Relaxed structures: P-4m2 AlGaAs2(100) [zincblende (110)] on P-3m1 CaMg2As2(10-11)

6 cells of AlGaAs2(100) on 4 of CaMg2As2(10-11), with [010] along [2-1-1-3]; the film is strained by +4.3% and −1.8% in the plane and −0.1% along its normal. The learned potential PET-MAD placed the film on the substrate, for up to three pairs of terminations. DFT then relaxed up to 6 Å on each side of the interface, with the rest of the substrate held and the rest of the film rigid, and the same atoms of each slab alone.

The interface (36 Al, 120 As, 24 Ca, 36 Ga and 48 Mg atoms), relaxed in r2SCAN+rVV10:
264
Lattice="2.1677 8.031 0 -15.174 8.031 0 0 0 56" pbc="T T F"
Mg -6.505 3.81 6.682
Mg -2.169 3.81 6.682
Mg -13.008 11.841 6.682
Mg -8.672 11.841 6.682
As -8.672 5.143 7.115
As -4.336 5.143 7.115
As -0.001 5.143 7.115
As -10.84 13.174 7.115
Ca -10.839 7.335 7.482
Ca -6.504 7.335 7.482
Ca -2.168 7.335 7.482
Ca -13.007 15.366 7.482
As -2.17 1.392 7.66
As -13.008 9.423 7.66
As -8.673 9.423 7.66
As -4.337 9.423 7.66
Mg -4.337 2.651 8.478
Mg -0.001 2.651 8.478
Mg -10.84 10.682 8.478
Mg -6.504 10.682 8.478
Mg -8.672 5.541 9.734
Mg -4.336 5.541 9.734
Mg -0.001 5.541 9.734
Mg -10.839 13.572 9.734
As -10.84 6.877 10.459
As -6.505 6.877 10.459
As -2.169 6.877 10.459
As -13.008 14.908 10.459
Ca -13.007 9.048 10.742
Ca -8.671 9.048 10.742
Ca -4.336 9.048 10.742
Ca 0 9.048 10.742
As -4.336 3.16 11.057
As -0.001 3.16 11.057
As -10.839 11.191 11.057
As -6.504 11.191 11.057
Mg -6.503 4.477 11.742
Mg -2.168 4.477 11.742
Mg -13.006 12.508 11.742
Mg -8.671 12.508 11.742
Mg -10.839 7.329 13.066
Mg -6.503 7.329 13.066
Mg -2.168 7.329 13.066
Mg -13.006 15.36 13.066
As -13.006 8.637 13.789
As -8.671 8.637 13.789
As -4.335 8.637 13.789
As 0 8.637 13.789
Ca -4.335 2.765 14.063
Ca 0 2.765 14.063
Ca -10.839 10.796 14.063
Ca -6.503 10.796 14.063
As -6.503 4.924 14.338
As -2.168 4.924 14.338
As -13.006 12.955 14.338
As -8.671 12.955 14.338
Mg -8.671 6.232 15.061
Mg -4.335 6.232 15.061
Mg 0 6.232 15.061
Mg -10.839 14.263 15.061
Mg -13.006 9.084 16.385
Mg -8.671 9.084 16.385
Mg -4.335 9.084 16.385
Mg 0 9.084 16.385
As -4.335 2.362 17.108
As 0 2.362 17.108
As -10.839 10.393 17.108
As -6.503 10.393 17.108
Ca -6.503 4.52 17.382
Ca -2.168 4.52 17.382
Ca -13.006 12.551 17.382
Ca -8.671 12.551 17.382
As -8.671 6.679 17.657
As -4.335 6.679 17.657
As 0 6.679 17.657
As -10.839 14.71 17.657
Mg -10.839 7.988 18.38
Mg -6.503 7.988 18.38
Mg -2.168 7.988 18.38
Mg -13.006 16.019 18.38
Mg -4.335 2.808 19.704
Mg 0 2.808 19.704
Mg -10.839 10.839 19.704
Mg -6.503 10.839 19.704
As -2.173 4.124 20.296
As -6.555 4.133 20.395
As -12.981 12.139 20.478
Ca -8.69 6.289 20.603
Ca 0.012 6.274 20.637
As -8.638 12.147 20.592
Ca -4.354 6.225 20.673
Ca -10.823 14.323 20.795
As -2.155 8.422 20.895
As 0.038 0.439 21.008
As -6.549 8.351 20.965
As -10.818 8.458 21.078
Mg -4.361 9.663 21.507
Mg -2.173 1.739 21.634
Mg -8.612 9.722 21.789
Mg -13.008 9.801 21.791
Mg -2.184 4.59 22.847
Mg -6.538 4.487 23.002
Mg -12.997 12.772 23.082
Mg -8.577 12.677 23.259
As -0.058 6.004 23.531
As -4.35 5.766 23.669
Ca -2.169 7.945 23.792
As -10.838 14.064 23.829
As -4.29 9.985 24.007
Ca -6.34 7.865 24.107
Ca 2.011 8.109 24.095
As -2.177 2.24 24.18
Ca -10.91 8.104 24.213
As -8.476 10.114 24.446
As -8.611 5.777 24.456
As -12.985 10.453 24.641
Mg -4.387 3.345 24.707
Mg -0.2 3.823 24.939
Mg -6.145 11.278 25.201
Mg -10.756 11.811 25.178
Al -9.481 5.868 26.902
As -4.957 7.025 26.963
Al -8.643 9.852 27.011
As -0.372 1.177 27.079
As 0.68 5.133 27.135
As -10.373 8.13 27.092
As -3.853 11.056 27.128
Al -13.616 10.775 27.151
As -9.172 12.223 27.206
Al -4.361 4.77 27.641
Al -3.319 8.7 27.625
Al -12.868 14.93 27.59
Ga -1.765 1.631 29.041
As -8.086 5.542 29.012
As -7.012 9.536 28.987
As -2.577 4.036 29.1
Ga -0.68 5.643 29.095
Ga -6.192 7.207 29.12
As -1.501 8.048 29.093
Ga -11.503 8.352 29.198
As -12.247 10.687 29.172
Ga -5.157 11.242 29.238
Ga -10.4 12.373 29.258
As -11.189 14.692 29.268
As -0.44 1.407 31.119
Al -3.974 4.396 31.139
As 0.654 5.405 31.147
Al -9.37 5.753 31.114
As -4.779 6.755 31.111
Al -2.893 8.398 31.137
Al -8.285 9.752 31.107
As -3.681 10.763 31.144
Al -13.718 11.079 31.11
As -10.131 8.077 31.188
As -9.023 12.088 31.222
Al -12.67 15.114 31.169
Ga -1.798 1.723 33.142
As -2.593 4.078 33.142
As -8.012 5.417 33.142
Ga -0.714 5.739 33.142
Ga -6.134 7.077 33.142
As -1.509 8.094 33.142
Ga -11.553 8.416 33.142
As -6.928 9.432 33.142
As -12.347 10.771 33.142
Ga -5.05 11.093 33.142
Ga -10.469 12.431 33.142
As -11.264 14.786 33.142
As -0.409 1.373 35.139
Al -3.974 4.383 35.139
As 0.675 5.389 35.139
Al -9.394 5.721 35.139
As -4.744 6.727 35.139
As -10.163 8.066 35.139
Al -2.89 8.398 35.139
Al -8.31 9.737 35.139
As -3.66 10.743 35.139
Al -13.729 11.075 35.139
As -9.079 12.081 35.139
Al -12.645 15.091 35.139
Ga -1.798 1.723 37.136
As -2.593 4.078 37.136
As -8.012 5.417 37.136
Ga -0.714 5.739 37.136
Ga -6.134 7.077 37.136
As -1.509 8.094 37.136
Ga -11.553 8.416 37.136
As -6.928 9.432 37.136
As -12.347 10.771 37.136
Ga -5.05 11.093 37.136
Ga -10.469 12.431 37.136
As -11.264 14.786 37.136
As -0.409 1.373 39.133
Al -3.974 4.383 39.133
As 0.675 5.389 39.133
Al -9.394 5.721 39.133
As -4.744 6.727 39.133
As -10.163 8.066 39.133
Al -2.89 8.398 39.133
Al -8.31 9.737 39.133
As -3.66 10.743 39.133
Al -13.729 11.075 39.133
As -9.079 12.081 39.133
Al -12.645 15.091 39.133
Ga -1.798 1.723 41.13
As -2.593 4.078 41.13
As -8.012 5.417 41.13
Ga -0.714 5.739 41.13
Ga -6.134 7.077 41.13
As -1.509 8.094 41.13
Ga -11.553 8.416 41.13
As -6.928 9.432 41.13
As -12.347 10.771 41.13
Ga -5.05 11.093 41.13
Ga -10.469 12.431 41.13
As -11.264 14.786 41.13
As -0.409 1.373 43.127
Al -3.974 4.383 43.127
As 0.675 5.389 43.127
Al -9.394 5.721 43.127
As -4.744 6.727 43.127
As -10.163 8.066 43.127
Al -2.89 8.398 43.127
Al -8.31 9.737 43.127
As -3.66 10.743 43.127
Al -13.729 11.075 43.127
As -9.079 12.081 43.127
Al -12.645 15.091 43.127
Ga -1.816 1.715 45.104
As -2.621 4.07 45.144
As -8.04 5.408 45.144
Ga -0.732 5.73 45.104
Ga -6.152 7.069 45.104
As -1.537 8.085 45.144
Ga -11.571 8.407 45.104
As -6.956 9.424 45.144
As -12.376 10.762 45.144
Ga -5.068 11.084 45.104
Ga -10.487 12.422 45.104
As -11.292 14.778 45.144
As -0.401 1.379 47.104
As 0.683 5.395 47.104
As -4.736 6.733 47.104
As -10.155 8.072 47.104
As -3.652 10.749 47.104
As -9.071 12.087 47.104
Al -3.964 4.388 47.21
Al -9.384 5.726 47.21
Al -2.881 8.403 47.21
Al -8.3 9.742 47.21
Al -13.719 11.08 47.21
Al -12.635 15.096 47.21
Ga -2.208 1.807 48.668
Ga -1.124 5.823 48.668
Ga -6.543 7.161 48.668
Ga -11.962 8.5 48.668
Ga -5.459 11.177 48.668
Ga -10.879 12.515 48.668
As -2.762 4.105 49.341
As -8.181 5.443 49.341
As -1.678 8.12 49.341
As -7.098 9.459 49.341
As -12.517 10.797 49.341
As -11.433 14.813 49.341

The strained slab of P-4m2 AlGaAs2(100) [zincblende (110)] alone (36 Al, 72 As and 36 Ga atoms), relaxed in r2SCAN+rVV10:
144
Lattice="2.1677 8.031 0 -15.174 8.031 0 0 0 35.84" pbc="T T F"
As -0.601 1.446 6.717
As 0.481 5.463 6.718
As -4.938 6.801 6.718
As -10.355 8.14 6.718
As -3.853 10.816 6.719
As -9.275 12.157 6.717
Al -9.793 5.841 7.348
Al -8.708 9.86 7.349
Al -14.128 11.196 7.35
Al -4.374 4.504 7.351
Al -3.29 8.518 7.35
Al -13.044 15.211 7.35
Ga -1.792 1.721 8.859
As -2.592 4.072 8.936
As -8.01 5.411 8.935
Ga -0.709 5.737 8.86
Ga -6.128 7.076 8.86
As -1.507 8.089 8.936
Ga -11.546 8.415 8.86
As -6.928 9.427 8.935
As -12.346 10.767 8.936
Ga -5.045 11.091 8.86
Ga -10.464 12.43 8.861
As -11.262 14.783 8.936
As -0.434 1.392 10.916
Al -3.99 4.396 10.94
As 0.65 5.407 10.916
Al -9.408 5.736 10.94
As -4.77 6.746 10.917
As -10.188 8.085 10.916
Al -2.906 8.413 10.94
Al -8.325 9.752 10.94
As -3.686 10.762 10.916
Al -13.744 11.089 10.939
As -9.104 12.101 10.916
Al -12.661 15.105 10.94
Ga -1.805 1.72 12.924
As -2.6 4.074 12.924
As -8.019 5.413 12.924
Ga -0.721 5.735 12.924
Ga -6.141 7.074 12.924
As -1.516 8.09 12.924
Ga -11.56 8.412 12.924
As -6.935 9.428 12.924
As -12.355 10.767 12.924
Ga -5.057 11.089 12.924
Ga -10.476 12.428 12.924
As -11.271 14.782 12.924
As -0.416 1.37 14.921
Al -3.981 4.379 14.921
As 0.668 5.385 14.921
Al -9.401 5.717 14.921
As -4.751 6.724 14.921
As -10.171 8.062 14.921
Al -2.898 8.394 14.921
Al -8.317 9.733 14.921
As -3.667 10.739 14.921
Al -13.736 11.071 14.921
As -9.087 12.078 14.921
Al -12.652 15.087 14.921
Ga -1.805 1.72 16.918
As -2.6 4.074 16.918
As -8.019 5.413 16.918
Ga -0.721 5.735 16.918
Ga -6.141 7.074 16.918
As -1.516 8.09 16.918
Ga -11.56 8.412 16.918
As -6.935 9.428 16.918
As -12.355 10.767 16.918
Ga -5.057 11.089 16.918
Ga -10.476 12.428 16.918
As -11.271 14.782 16.918
As -0.416 1.37 18.915
Al -3.981 4.379 18.915
As 0.668 5.385 18.915
Al -9.401 5.717 18.915
As -4.751 6.724 18.915
As -10.171 8.062 18.915
Al -2.898 8.394 18.915
Al -8.317 9.733 18.915
As -3.667 10.739 18.915
Al -13.736 11.071 18.915
As -9.087 12.078 18.915
Al -12.652 15.087 18.915
Ga -1.805 1.72 20.912
As -2.6 4.074 20.912
As -8.019 5.413 20.912
Ga -0.721 5.735 20.912
Ga -6.141 7.074 20.912
As -1.516 8.09 20.912
Ga -11.56 8.412 20.912
As -6.935 9.428 20.912
As -12.355 10.767 20.912
Ga -5.057 11.089 20.912
Ga -10.476 12.428 20.912
As -11.271 14.782 20.912
As -0.416 1.37 22.909
Al -3.981 4.379 22.909
As 0.668 5.385 22.909
Al -9.401 5.717 22.909
As -4.751 6.724 22.909
As -10.171 8.062 22.909
Al -2.898 8.394 22.909
Al -8.317 9.733 22.909
As -3.667 10.739 22.909
Al -13.736 11.071 22.909
As -9.087 12.078 22.909
Al -12.652 15.087 22.909
Ga -1.823 1.711 24.886
As -2.628 4.066 24.926
As -8.047 5.404 24.926
Ga -0.739 5.726 24.886
Ga -6.159 7.065 24.886
As -1.544 8.082 24.926
Ga -11.578 8.403 24.886
As -6.964 9.42 24.926
As -12.383 10.758 24.926
Ga -5.075 11.08 24.886
Ga -10.494 12.419 24.886
As -11.299 14.774 24.926
As -0.408 1.375 26.887
As 0.676 5.391 26.887
As -4.743 6.729 26.887
As -10.162 8.068 26.887
As -3.659 10.745 26.887
As -9.079 12.084 26.887
Al -3.972 4.384 26.992
Al -9.391 5.723 26.992
Al -2.888 8.4 26.992
Al -8.307 9.738 26.992
Al -13.726 11.077 26.992
Al -12.642 15.092 26.992
Ga -2.215 1.804 28.45
Ga -1.131 5.819 28.45
Ga -6.55 7.158 28.45
Ga -11.97 8.496 28.45
Ga -5.466 11.173 28.45
Ga -10.886 12.512 28.45
As -2.769 4.101 29.123
As -8.188 5.44 29.123
As -1.685 8.117 29.123
As -7.105 9.455 29.123
As -12.524 10.794 29.123
As -11.44 14.809 29.123

The interface (36 Al, 120 As, 24 Ca, 36 Ga and 48 Mg atoms), relaxed in r2SCAN+rVV10:
264
Lattice="2.1677 8.031 0 -15.174 8.031 0 0 0 56" pbc="T T F"
Mg -6.505 3.81 6.675
Mg -2.169 3.81 6.675
Mg -13.008 11.841 6.675
Mg -8.672 11.841 6.675
As -8.672 5.143 7.108
As -4.336 5.143 7.108
As -0.001 5.143 7.108
As -10.84 13.174 7.108
Ca -10.839 7.335 7.474
Ca -6.504 7.335 7.474
Ca -2.168 7.335 7.474
Ca -13.007 15.366 7.474
As -2.17 1.392 7.653
As -13.008 9.423 7.653
As -8.673 9.423 7.653
As -4.337 9.423 7.653
Mg -4.337 2.651 8.471
Mg -0.001 2.651 8.471
Mg -10.84 10.682 8.471
Mg -6.504 10.682 8.471
Mg -8.672 5.541 9.727
Mg -4.336 5.541 9.727
Mg -0.001 5.541 9.727
Mg -10.839 13.572 9.727
As -10.84 6.877 10.452
As -6.505 6.877 10.452
As -2.169 6.877 10.452
As -13.008 14.908 10.452
Ca -13.007 9.048 10.735
Ca -8.671 9.048 10.735
Ca -4.336 9.048 10.735
Ca 0 9.048 10.735
As -4.336 3.16 11.05
As -0.001 3.16 11.05
As -10.839 11.191 11.05
As -6.504 11.191 11.05
Mg -6.503 4.477 11.735
Mg -2.168 4.477 11.735
Mg -13.006 12.508 11.735
Mg -8.671 12.508 11.735
Mg -10.839 7.329 13.058
Mg -6.503 7.329 13.058
Mg -2.168 7.329 13.058
Mg -13.006 15.36 13.058
As -13.006 8.637 13.782
As -8.671 8.637 13.782
As -4.335 8.637 13.782
As 0 8.637 13.782
Ca -4.335 2.765 14.056
Ca 0 2.765 14.056
Ca -10.839 10.796 14.056
Ca -6.503 10.796 14.056
As -6.503 4.924 14.33
As -2.168 4.924 14.33
As -13.006 12.955 14.33
As -8.671 12.955 14.33
Mg -8.671 6.232 15.054
Mg -4.335 6.232 15.054
Mg 0 6.232 15.054
Mg -10.839 14.263 15.054
Mg -13.006 9.084 16.378
Mg -8.671 9.084 16.378
Mg -4.335 9.084 16.378
Mg 0 9.084 16.378
As -4.335 2.362 17.101
As 0 2.362 17.101
As -10.839 10.393 17.101
As -6.503 10.393 17.101
Ca -6.503 4.52 17.375
Ca -2.168 4.52 17.375
Ca -13.006 12.551 17.375
Ca -8.671 12.551 17.375
As -8.671 6.679 17.649
As -4.335 6.679 17.649
As 0 6.679 17.649
As -10.839 14.71 17.649
Mg -10.839 7.988 18.373
Mg -6.503 7.988 18.373
Mg -2.168 7.988 18.373
Mg -13.006 16.019 18.373
Mg -4.335 2.808 19.697
Mg 0 2.808 19.697
Mg -10.839 10.839 19.697
Mg -6.503 10.839 19.697
As -6.506 4.128 20.297
As -8.723 12.166 20.386
As -2.144 4.113 20.469
Ca -4.326 6.282 20.637
As -12.975 12.157 20.563
Ca -10.853 14.324 20.591
Ca -8.685 6.233 20.661
Ca 0.012 6.301 20.775
As -6.494 8.436 20.9
As -10.881 8.36 20.955
As -2.133 8.476 21.005
As 0.019 0.431 21.06
Mg -8.702 9.681 21.526
Mg -4.338 9.783 21.647
Mg -2.17 1.776 21.78
Mg -12.95 9.73 21.757
Mg -6.514 4.61 22.852
Mg -8.69 12.546 22.989
Mg -2.149 4.756 23.068
Mg -12.93 12.706 23.213
As -4.389 6.025 23.539
As -8.685 5.8 23.637
As 0.01 6.051 23.807
Ca -6.523 7.972 23.803
As -8.646 10.031 24.039
Ca -10.675 7.896 24.072
Ca -2.304 8.115 24.1
Ca -0.064 0.088 24.178
As -4.339 10.297 24.203
As -12.859 10.137 24.4
As -10.776 13.853 24.403
As -2.128 2.43 24.621
Mg -6.552 11.433 24.732
Mg -4.482 3.826 24.919
Mg 0.096 3.785 25.139
Mg -10.596 11.317 25.069
Ga -11.59 13.922 26.912
As -9.117 7.036 26.979
As -3.608 5.189 27.138
As -14.68 8.157 27.066
As -2.529 9.221 27.068
Ga -12.939 9.886 27.058
As -7.995 11.073 27.137
Ga -2.765 2.782 27.192
As -13.495 12.267 27.178
Ga -1.977 6.935 27.646
Ga -8.539 4.787 27.746
Ga -7.492 8.713 27.689
As -11.225 9.557 28.986
As -10.133 13.589 29.002
Al -4.902 5.694 29.13
Al -10.418 7.228 29.09
Al -3.836 9.702 29.07
Al -0.59 0.342 29.197
As -1.326 2.677 29.18
As -6.76 4.066 29.184
As -5.706 8.075 29.173
Al -9.374 11.258 29.167
Al 0.502 4.372 29.254
As -0.265 6.692 29.295
Ga -2.778 3.086 31.128
As -9.037 6.793 31.115
As -2.512 9.48 31.138
Ga -12.511 9.793 31.105
As -7.946 10.807 31.136
Ga -11.431 13.823 31.109
Ga -8.226 4.431 31.172
As -3.576 5.444 31.173
Ga -1.736 7.128 31.2
As -14.38 8.121 31.185
Ga -7.149 8.442 31.172
As -13.277 12.131 31.216
Al -0.626 0.417 33.151
As -1.395 2.762 33.15
As -6.815 4.1 33.15
Al 0.458 4.433 33.151
Al -4.961 5.771 33.151
As -0.312 6.777 33.15
Al -10.38 7.11 33.151
As -5.731 8.116 33.15
As -11.15 9.454 33.15
Al -3.877 9.787 33.151
Al -9.297 11.125 33.151
As -10.066 13.47 33.15
Ga -2.785 3.112 35.147
Ga -8.204 4.45 35.147
As -3.58 5.466 35.147
As -8.999 6.805 35.147
Ga -1.701 7.127 35.147
As -14.418 8.143 35.147
Ga -7.12 8.466 35.147
As -2.496 9.482 35.147
Ga -12.54 9.804 35.147
As -7.915 10.82 35.147
As -13.334 12.159 35.147
Ga -11.456 13.82 35.147
Al -0.626 0.417 37.144
As -1.395 2.762 37.144
As -6.815 4.1 37.144
Al 0.458 4.433 37.144
Al -4.961 5.771 37.144
As -0.312 6.777 37.144
Al -10.38 7.11 37.144
As -5.731 8.116 37.144
As -11.15 9.454 37.144
Al -3.877 9.787 37.144
Al -9.297 11.125 37.144
As -10.066 13.47 37.144
Ga -2.785 3.112 39.141
Ga -8.204 4.45 39.141
As -3.58 5.466 39.142
As -8.999 6.805 39.142
Ga -1.701 7.127 39.141
As -14.418 8.143 39.142
Ga -7.12 8.466 39.141
As -2.496 9.482 39.142
Ga -12.54 9.804 39.141
As -7.915 10.82 39.142
As -13.334 12.159 39.142
Ga -11.456 13.82 39.141
Al -0.626 0.417 41.139
As -1.395 2.762 41.138
As -6.815 4.1 41.138
Al 0.458 4.433 41.139
Al -4.961 5.771 41.139
As -0.312 6.777 41.138
Al -10.38 7.11 41.139
As -5.731 8.116 41.138
As -11.15 9.454 41.138
Al -3.877 9.787 41.139
Al -9.297 11.125 41.139
As -10.066 13.47 41.138
Ga -2.785 3.112 43.135
Ga -8.204 4.45 43.135
As -3.58 5.466 43.136
As -8.999 6.805 43.136
Ga -1.701 7.127 43.135
As -14.418 8.143 43.136
Ga -7.12 8.466 43.135
As -2.496 9.482 43.136
Ga -12.54 9.804 43.135
As -7.915 10.82 43.136
As -13.334 12.159 43.136
Ga -11.456 13.82 43.135
Al -0.634 0.435 45.12
As -1.416 2.785 45.145
As -6.835 4.124 45.145
Al 0.45 4.451 45.12
Al -4.97 5.789 45.12
As -0.332 6.801 45.145
Al -10.389 7.128 45.12
As -5.751 8.139 45.145
As -11.17 9.478 45.145
Al -3.886 9.805 45.12
Al -9.305 11.143 45.12
As -10.086 13.493 45.145
As -3.569 5.465 47.124
As -8.988 6.804 47.124
As -14.407 8.142 47.124
As -2.485 9.481 47.124
As -7.904 10.819 47.124
As -13.323 12.158 47.124
Ga -2.772 3.114 47.201
Ga -8.191 4.452 47.201
Ga -1.688 7.129 47.201
Ga -7.107 8.468 47.201
Ga -12.527 9.806 47.201
Ga -11.443 13.822 47.201
Al -1.015 0.541 48.71
Al 0.069 4.556 48.71
Al -5.35 5.895 48.71
Al -10.77 7.234 48.71
Al -4.266 9.911 48.71
Al -9.686 11.249 48.71
As -1.577 2.839 49.343
As -6.997 4.177 49.343
As -0.494 6.854 49.343
As -5.913 8.193 49.343
As -11.332 9.531 49.343
As -10.248 13.547 49.343

The strained slab of P-4m2 AlGaAs2(100) [zincblende (110)] alone (36 Al, 72 As and 36 Ga atoms), relaxed in r2SCAN+rVV10:
144
Lattice="2.1677 8.031 0 -15.174 8.031 0 0 0 35.84" pbc="T T F"
As -3.741 5.506 6.72
As -9.162 6.845 6.72
As -14.581 8.183 6.718
As -2.658 9.522 6.719
As -8.078 10.861 6.72
As -13.497 12.199 6.718
Ga -3.191 3.21 7.395
Ga -2.108 7.227 7.395
Ga -7.529 8.566 7.397
Ga -12.947 9.903 7.394
Ga -6.444 12.581 7.396
Ga -11.864 13.919 7.395
Al -0.613 0.432 8.849
Al 0.472 4.448 8.849
Al -3.863 9.802 8.85
Al -4.947 5.786 8.85
Al -10.368 7.125 8.851
Al -9.284 11.141 8.851
As -1.387 2.781 8.953
As -6.807 4.12 8.953
As -0.304 6.796 8.953
As -5.724 8.135 8.954
As -11.143 9.474 8.952
As -10.06 13.489 8.953
As -3.602 5.469 10.911
As -9.021 6.807 10.911
As -14.441 8.146 10.91
As -2.518 9.485 10.911
As -7.937 10.823 10.911
As -13.357 12.161 10.91
Ga -2.805 3.116 10.953
Ga -8.225 4.455 10.954
Ga -1.722 7.132 10.954
Ga -7.142 8.47 10.954
Ga -12.56 9.809 10.954
Ga -11.477 13.824 10.954
Al -0.629 0.432 12.929
As -1.398 2.777 12.929
As -6.818 4.115 12.929
Al 0.455 4.448 12.929
Al -4.964 5.786 12.929
As -0.314 6.792 12.929
Al -10.383 7.125 12.929
As -5.734 8.131 12.929
As -11.153 9.469 12.929
Al -3.88 9.802 12.929
Al -9.3 11.14 12.929
As -10.069 13.485 12.929
Ga -2.788 3.127 14.926
Ga -8.207 4.465 14.926
As -3.582 5.481 14.926
As -9.002 6.82 14.926
Ga -1.704 7.142 14.926
As -14.421 8.159 14.926
Ga -7.123 8.481 14.926
As -2.498 9.497 14.926
Ga -12.543 9.819 14.926
As -7.918 10.835 14.926
As -13.337 12.174 14.926
Ga -11.459 13.835 14.926
Al -0.629 0.432 16.923
As -1.398 2.777 16.923
As -6.818 4.115 16.923
Al 0.455 4.448 16.923
Al -4.964 5.786 16.923
As -0.314 6.792 16.923
Al -10.383 7.125 16.923
As -5.734 8.131 16.923
As -11.153 9.469 16.923
Al -3.88 9.802 16.923
Al -9.3 11.14 16.923
As -10.069 13.485 16.923
Ga -2.788 3.127 18.92
Ga -8.207 4.465 18.92
As -3.582 5.481 18.92
As -9.002 6.82 18.92
Ga -1.704 7.142 18.92
As -14.421 8.159 18.92
Ga -7.123 8.481 18.92
As -2.498 9.497 18.92
Ga -12.543 9.819 18.92
As -7.918 10.835 18.92
As -13.337 12.174 18.92
Ga -11.459 13.835 18.92
Al -0.629 0.432 20.917
As -1.398 2.777 20.917
As -6.818 4.115 20.917
Al 0.455 4.448 20.917
Al -4.964 5.786 20.917
As -0.314 6.792 20.917
Al -10.383 7.125 20.917
As -5.734 8.131 20.917
As -11.153 9.469 20.917
Al -3.88 9.802 20.917
Al -9.3 11.14 20.917
As -10.069 13.485 20.917
Ga -2.788 3.127 22.914
Ga -8.207 4.465 22.914
As -3.582 5.481 22.915
As -9.002 6.82 22.915
Ga -1.704 7.142 22.914
As -14.421 8.159 22.915
Ga -7.123 8.481 22.914
As -2.498 9.497 22.915
Ga -12.543 9.819 22.914
As -7.918 10.835 22.915
As -13.337 12.174 22.915
Ga -11.459 13.835 22.914
Al -0.637 0.45 24.899
As -1.418 2.8 24.924
As -6.838 4.139 24.924
Al 0.447 4.466 24.899
Al -4.973 5.804 24.899
As -0.335 6.816 24.924
Al -10.392 7.143 24.899
As -5.754 8.154 24.924
As -11.173 9.493 24.924
Al -3.889 9.82 24.899
Al -9.308 11.158 24.899
As -10.089 13.508 24.924
As -3.571 5.48 26.903
As -8.991 6.819 26.903
As -14.41 8.157 26.903
As -2.487 9.496 26.903
As -7.907 10.834 26.903
As -13.326 12.173 26.903
Ga -2.775 3.129 26.98
Ga -8.194 4.467 26.98
Ga -1.691 7.144 26.98
Ga -7.11 8.483 26.98
Ga -12.529 9.821 26.98
Ga -11.445 13.837 26.98
Al -1.018 0.556 28.489
Al 0.066 4.572 28.489
Al -5.353 5.91 28.489
Al -10.772 7.249 28.489
Al -4.269 9.925 28.489
Al -9.689 11.264 28.489
As -1.58 2.854 29.122
As -7 4.192 29.122
As -0.496 6.869 29.122
As -5.916 8.208 29.122
As -11.335 9.546 29.122
As -10.251 13.562 29.122
